Relaxed structures: Pnma Sr2Si(100) on P42/mnm MgTa2O6(101)

2 cells of Sr2Si(100) on 2 of MgTa2O6(101), with [001] along [010]; the film is strained by +0.7% and −1.6% in the plane and +0.5% along its normal. The learned potential PET-MAD placed the film on the substrate, for up to three pairs of terminations. DFT then relaxed up to 6 Å on each side of the interface, with the rest of the substrate held and the rest of the film rigid, and the same atoms of each slab alone.

The interface (20 Mg, 120 O, 24 Si, 48 Sr and 40 Ta atoms), relaxed in r2SCAN+rVV10:
252
Lattice="9.4115 0 0 0 10.3119 0 0 0 60.48" pbc="T T F"
O 4.175 10.279 7.28
O 8.88 10.279 7.28
O 1.292 3.389 7.463
O 5.998 3.389 7.463
Mg 0.153 1.803 7.69
Mg 4.858 1.803 7.69
O 3.883 7.61 8.625
O 8.589 7.61 8.625
O 3.348 2.398 8.848
O 8.054 2.398 8.848
Ta 4.54 9.388 8.826
Ta 9.245 9.388 8.826
Ta 2.143 4.157 8.902
Ta 6.849 4.157 8.902
O 1.369 5.855 8.904
O 6.075 5.855 8.904
O 1.134 0.635 9.026
O 5.84 0.635 9.026
O 3.772 4.888 9.826
O 8.478 4.888 9.826
Ta 0.018 6.63 10.1
Ta 4.724 6.63 10.1
O 3.344 10.017 10.114
O 8.05 10.017 10.114
Ta 2.395 1.444 10.24
Ta 7.101 1.444 10.24
O 1.002 8.355 10.186
O 5.708 8.355 10.186
O 1.368 3.18 10.326
O 6.074 3.18 10.326
O 3.754 2.049 11.529
O 8.46 2.049 11.529
O 3.339 7.137 11.465
O 8.045 7.137 11.465
Mg 4.661 3.934 11.603
Mg 9.367 3.934 11.603
Mg 2.318 8.99 11.601
Mg 7.023 8.99 11.601
O 1.413 0.574 11.732
O 6.118 0.574 11.732
O 0.975 5.746 11.657
O 5.68 5.746 11.657
O 3.242 4.536 12.885
O 7.948 4.536 12.885
O 3.807 9.691 12.891
O 8.513 9.691 12.891
Ta 0 1.157 12.98
Ta 4.706 1.157 12.98
Ta 2.353 6.313 12.98
Ta 7.059 6.313 12.98
O 0.95 2.876 13.166
O 5.656 2.876 13.166
O 1.403 8.032 13.166
O 6.108 8.032 13.166
O 3.303 1.855 14.199
O 8.009 1.855 14.199
O 3.756 7.011 14.199
O 8.461 7.011 14.199
Ta 2.353 3.574 14.385
Ta 7.059 3.574 14.385
Ta 0 8.73 14.385
Ta 4.706 8.73 14.385
O 0.897 0.197 14.48
O 5.603 0.197 14.48
O 1.456 5.353 14.48
O 6.162 5.353 14.48
O 3.756 4.156 15.663
O 8.461 4.156 15.663
O 3.303 9.312 15.663
O 8.009 9.312 15.663
Mg 2.353 0.861 15.776
Mg 7.059 0.861 15.776
Mg 0 6.017 15.776
Mg 4.706 6.017 15.776
O 1.403 2.722 15.889
O 6.108 2.722 15.889
O 0.95 7.878 15.889
O 5.656 7.878 15.889
O 3.809 1.526 17.072
O 8.515 1.526 17.072
O 3.25 6.681 17.072
O 7.955 6.681 17.072
Ta 0 3.304 17.167
Ta 4.706 3.304 17.167
Ta 2.353 8.46 17.167
Ta 7.059 8.46 17.167
O 0.95 5.023 17.353
O 5.656 5.023 17.353
O 1.403 10.179 17.353
O 6.108 10.179 17.353
O 3.303 4.002 18.386
O 8.009 4.002 18.386
O 3.756 9.158 18.386
O 8.461 9.158 18.386
Ta 0 0.566 18.572
Ta 4.706 0.566 18.572
Ta 2.353 5.721 18.572
Ta 7.059 5.721 18.572
O 0.897 2.344 18.668
O 5.603 2.344 18.668
O 1.456 7.5 18.668
O 6.162 7.5 18.668
O 3.303 1.148 19.85
O 8.009 1.148 19.85
O 3.756 6.303 19.85
O 8.461 6.303 19.85
Mg 2.353 3.008 19.963
Mg 7.059 3.008 19.963
Mg 0 8.165 19.963
Mg 4.706 8.165 19.963
O 1.403 4.87 20.076
O 6.108 4.87 20.076
O 0.95 10.025 20.076
O 5.656 10.025 20.076
O 3.809 3.673 21.259
O 8.515 3.673 21.259
O 3.25 8.829 21.259
O 7.955 8.829 21.259
Ta 2.353 0.296 21.355
Ta 7.059 0.296 21.355
Ta 0 5.452 21.355
Ta 4.706 5.452 21.355
O 1.403 2.015 21.541
O 6.108 2.015 21.541
O 0.95 7.171 21.541
O 5.656 7.171 21.541
O 3.756 0.994 22.573
O 8.461 0.994 22.573
O 3.303 6.15 22.573
O 8.009 6.15 22.573
Ta 7.06 7.852 22.719
Ta 0.015 2.707 22.759
Ta 4.715 2.721 22.76
Ta 2.34 7.876 22.773
O 6.163 9.63 22.821
O 0.89 4.496 22.87
O 5.606 4.489 22.86
O 1.444 9.651 22.864
O 8.038 3.311 24.047
O 3.745 8.441 24.015
Mg 4.716 10.283 24.041
Mg 9.36 0.009 24.128
O 3.333 3.291 24.061
Mg 2.349 5.13 24.095
O 8.385 8.448 24.119
Mg 7.058 5.124 24.187
O 6.122 6.955 24.222
O 0.997 1.903 24.291
O 5.677 1.868 24.277
O 1.327 7.046 24.312
O 3.828 5.772 25.345
O 7.947 0.654 25.409
O 3.456 0.663 25.491
Ta 7.119 2.389 25.525
Ta 4.757 7.515 25.494
O 5.704 9.3 25.516
Ta 2.45 2.377 25.596
O 8.397 5.889 25.641
Ta 9.312 7.598 25.596
O 0.921 9.344 25.691
O 6.127 4.104 25.81
O 1.549 4.192 25.843
O 8.465 3.311 26.689
O 3.362 8.223 26.671
Ta 2.341 9.919 26.724
Ta 4.591 4.821 26.826
O 3.765 3.102 26.864
Ta 0.162 4.849 26.922
Ta 6.794 9.924 26.897
O 1.553 1.403 26.997
O 5.637 6.668 27.037
O 8.181 8.597 27.026
O 0.883 6.745 27.108
O 6.538 1.511 27.263
O 3.475 5.446 28.169
O 5.645 9.348 28.224
Mg 2.483 7.137 28.338
O 2.201 9.473 28.512
O 0.26 4.53 28.733
Mg 6.099 7.481 28.845
Sr 8.129 2.561 28.984
Sr 0.151 9.125 29.678
Sr 2.752 3.885 29.839
Sr 4 9.785 30.178
Si 2.034 6.958 30.992
Sr 8.501 5.794 31.051
Si 6.051 3.611 31.157
Si 6.874 8.501 31.231
Si 1.466 1.373 31.381
Sr 7.924 1.154 32.164
Sr 4.601 6.371 32.559
Sr 4.174 1.593 33.092
Sr 1.12 8.856 33.352
Sr 1.095 3.858 33.53
Sr 6.733 3.903 34.409
Sr 6.726 8.829 34.389
Si 8.452 1.219 35.241
Si 8.452 6.375 35.241
Si 3.748 3.795 35.319
Si 3.748 8.951 35.319
Sr 2.072 1.206 36.075
Sr 2.072 6.362 36.075
Sr 5.855 1.208 37.158
Sr 5.855 6.364 37.158
Sr 9.179 3.779 37.467
Sr 9.179 8.935 37.467
Sr 3.551 3.781 38.548
Sr 3.551 8.938 38.548
Si 1.882 1.189 39.304
Si 1.882 6.345 39.304
Si 6.586 3.772 39.385
Si 6.586 8.928 39.385
Sr 8.258 1.207 40.138
Sr 8.258 6.362 40.138
Sr 4.476 1.202 41.219
Sr 4.476 6.357 41.219
Sr 1.15 3.785 41.529
Sr 1.15 8.941 41.529
Sr 6.78 3.784 42.612
Sr 6.78 8.94 42.612
Si 8.452 1.219 43.369
Si 3.748 3.795 43.447
Si 8.452 6.375 43.369
Si 3.748 8.951 43.447
Sr 2.072 1.206 44.202
Sr 2.072 6.362 44.202
Sr 5.855 1.208 45.286
Sr 5.855 6.364 45.286
Sr 9.179 3.779 45.595
Sr 9.179 8.935 45.595
Sr 3.551 3.781 46.676
Sr 3.551 8.938 46.676
Si 1.882 1.189 47.432
Si 1.882 6.345 47.432
Si 6.586 3.772 47.512
Si 6.586 8.928 47.512
Sr 8.26 1.194 48.205
Sr 8.26 6.35 48.205
Sr 4.47 1.198 49.381
Sr 4.47 6.354 49.381
Sr 1.17 3.77 49.741
Sr 1.17 8.926 49.741
Sr 6.918 3.776 50.718
Sr 6.918 8.931 50.718
Si 8.436 1.198 51.352
Si 8.436 6.354 51.352
Si 3.836 3.774 51.824
Si 3.836 8.93 51.824
Sr 1.784 1.196 52.584
Sr 1.784 6.352 52.584
Sr 5.682 1.193 53.078
Sr 5.682 6.349 53.078

The strained slab of Pnma Sr2Si(100) alone (24 Si and 48 Sr atoms), relaxed in r2SCAN+rVV10:
72
Lattice="9.4115 0 0 0 10.3119 0 0 0 38.4" pbc="T T F"
Sr 9.406 3.534 7.503
Sr 9.406 8.692 7.503
Sr 3.89 3.53 7.937
Sr 3.89 8.684 7.937
Si 1.833 0.954 8.732
Si 1.833 6.11 8.733
Si 6.655 3.535 9.229
Si 6.655 8.692 9.23
Sr 8.173 6.112 9.849
Sr 8.174 0.957 9.851
Sr 4.5 0.952 10.781
Sr 4.5 6.109 10.782
Sr 1.207 3.53 11.213
Sr 1.204 8.684 11.214
Sr 6.808 3.535 12.351
Sr 6.808 8.692 12.352
Si 8.503 0.962 13.065
Si 3.8 3.538 13.143
Si 8.503 6.118 13.065
Si 3.8 8.694 13.143
Sr 2.124 0.949 13.899
Sr 2.124 6.105 13.899
Sr 5.906 0.951 14.982
Sr 5.906 6.107 14.982
Sr 9.23 3.522 15.291
Sr 9.23 8.678 15.291
Sr 3.603 3.524 16.372
Sr 3.603 8.68 16.372
Si 1.933 0.931 17.128
Si 1.933 6.087 17.128
Si 6.637 3.515 17.208
Si 6.637 8.671 17.208
Sr 8.31 0.949 17.962
Sr 8.31 6.105 17.962
Sr 4.527 0.944 19.043
Sr 4.527 6.1 19.043
Sr 1.201 3.528 19.353
Sr 1.201 8.684 19.353
Sr 6.831 3.527 20.436
Sr 6.831 8.683 20.436
Si 8.503 0.962 21.193
Si 8.503 6.118 21.193
Si 3.8 3.538 21.271
Si 3.8 8.694 21.271
Sr 2.124 0.949 22.026
Sr 2.124 6.105 22.026
Sr 5.906 0.951 23.11
Sr 5.906 6.107 23.11
Sr 9.23 3.522 23.419
Sr 9.23 8.678 23.419
Sr 3.603 3.524 24.5
Sr 3.603 8.68 24.5
Si 1.933 0.931 25.255
Si 6.637 3.515 25.336
Si 1.933 6.087 25.255
Si 6.637 8.671 25.336
Sr 8.312 0.937 26.029
Sr 8.312 6.093 26.029
Sr 4.521 0.94 27.204
Sr 4.521 6.096 27.204
Sr 1.221 3.513 27.565
Sr 1.221 8.669 27.565
Sr 6.969 3.518 28.541
Sr 6.969 8.674 28.541
Si 8.487 0.941 29.176
Si 8.487 6.097 29.176
Si 3.888 3.517 29.648
Si 3.888 8.673 29.648
Sr 1.835 0.939 30.408
Sr 1.835 6.095 30.408
Sr 5.733 0.936 30.902
Sr 5.733 6.092 30.902
